Relaxed crystal structures

HfTa2B6 (C2/m), relaxed in PBE:
{"group": "C2/m", "cell": {"a": 8.634, "b": 3.116, "c": 6.356, "beta": 96.73}, "sites": [["Hf", "2a", 0, 0, 0], ["Ta", "4i", 0.3334, 0, 0.3352], ["B", "4i", 0.0553, 0, 0.3897], ["B", "4i", 0.3885, 0, 0.7207], ["B", "4i", 0.7227, 0, 0.0563]]}

TaW2 (C2/m), relaxed in PBE:
{"group": "C2/m", "cell": {"a": 13.7, "b": 3.217, "c": 7.197, "beta": 108.4}, "sites": [["Ta", "2a", 0, 0, 0], ["Ta", "4i", 0.8896, 0, 0.3336], ["W", "4i", 0.3299, 0, -0.0034], ["W", "4i", 0.2198, 0, 0.3332], ["W", "4i", 0.5582, 0, 0.3334]]}

Ta2Os (C2/m), relaxed in PBE:
{"group": "C2/m", "cell": {"a": 13.768, "b": 3.192, "c": 7.228, "beta": 107.8}, "sites": [["Os", "2a", 0, 0, 0], ["Os", "4i", 0.8907, 0, 0.3323], ["Ta", "4i", 0.3361, 0, 0.0025], ["Ta", "4i", 0.2245, 0, 0.3342], ["Ta", "4i", 0.554, 0, 0.3329]]}

Ta5W2Os2 (C2/m), relaxed in PBE:
{"group": "C2/m", "cell": {"a": 9.749, "b": 4.534, "c": 8.399, "beta": 125.66}, "sites": [["Ta", "2a", 0, 0, 0], ["W", "4i", -0.0013, 0, 0.3341], ["Ta", "4i", 0.3395, 0, 0.1127], ["Ta", "4i", 0.3319, 0, 0.4466], ["Os", "4i", 0.3332, 0, 0.7781]]}

Ta4W4Os (C2/m), relaxed in PBE:
{"group": "C2/m", "cell": {"a": 13.742, "b": 3.217, "c": 7.188, "beta": 108.47}, "sites": [["Os", "2a", 0, 0, 0], ["W", "4i", 0.8866, 0, 0.3322], ["Ta", "4i", 0.3364, 0, 0.0005], ["W", "4i", 0.225, 0, 0.3361], ["Ta", "4i", 0.5553, 0, 0.334]]}

Ta4W3Os2 (C2/m), relaxed in PBE:
{"group": "C2/m", "cell": {"a": 13.69, "b": 3.207, "c": 7.161, "beta": 108.32}, "sites": [["W", "2a", 0, 0, 0], ["Os", "4i", 0.889, 0, 0.3336], ["Ta", "4i", 0.3351, 0, 0.0001], ["W", "4i", 0.2239, 0, 0.3393], ["Ta", "4i", 0.5549, 0, 0.3331]]}

Ta5W2Os2 (C2/m), relaxed in PBE:
{"group": "C2/m", "cell": {"a": 13.767, "b": 3.207, "c": 7.198, "beta": 108.1}, "sites": [["Ta", "2a", 0, 0, 0], ["Ta", "4i", 0.8908, 0, 0.3329], ["W", "4i", 0.3324, 0, 0.0008], ["Ta", "4i", 0.2181, 0, 0.3296], ["Os", "4i", 0.5549, 0, 0.3341]]}

Ir4B5 (C2/m), relaxed in PBE:
{"group": "C2/m", "cell": {"a": 10.548, "b": 2.884, "c": 6.307, "beta": 82.38}, "sites": [["B", "2a", 0, 0, 0], ["Ir", "4i", 0.6314, 0, 0.1322], ["Ir", "4i", 0.8808, 0, 0.3032], ["B", "4i", 0.0742, 0, 0.3791], ["B", "4i", 0.6854, 0, 0.4547]]}

W2MoSi6 (C2/m), relaxed in PBE:
{"group": "C2/m", "cell": {"a": 13.684, "b": 4.561, "c": 4.547, "beta": 120.09}, "sites": [["Mo", "2a", 0, 0, 0], ["W", "4i", 0.3335, 0, 0.0002], ["Si", "4i", 0.2213, 0, 0.3302], ["Si", "4i", 0.5551, 0, 0.33], ["Si", "4i", 0.8889, 0, 0.331]]}

Ta5Os4 (C2/m), relaxed in PBE:
{"group": "C2/m", "cell": {"a": 13.777, "b": 3.178, "c": 7.138, "beta": 107.89}, "sites": [["Ta", "2a", 0, 0, 0], ["Ta", "4i", 0.8874, 0, 0.3271], ["Os", "4i", 0.3444, 0, -0.0025], ["Ta", "4i", 0.2195, 0, 0.3259], ["Os", "4i", 0.555, 0, 0.3415]]}
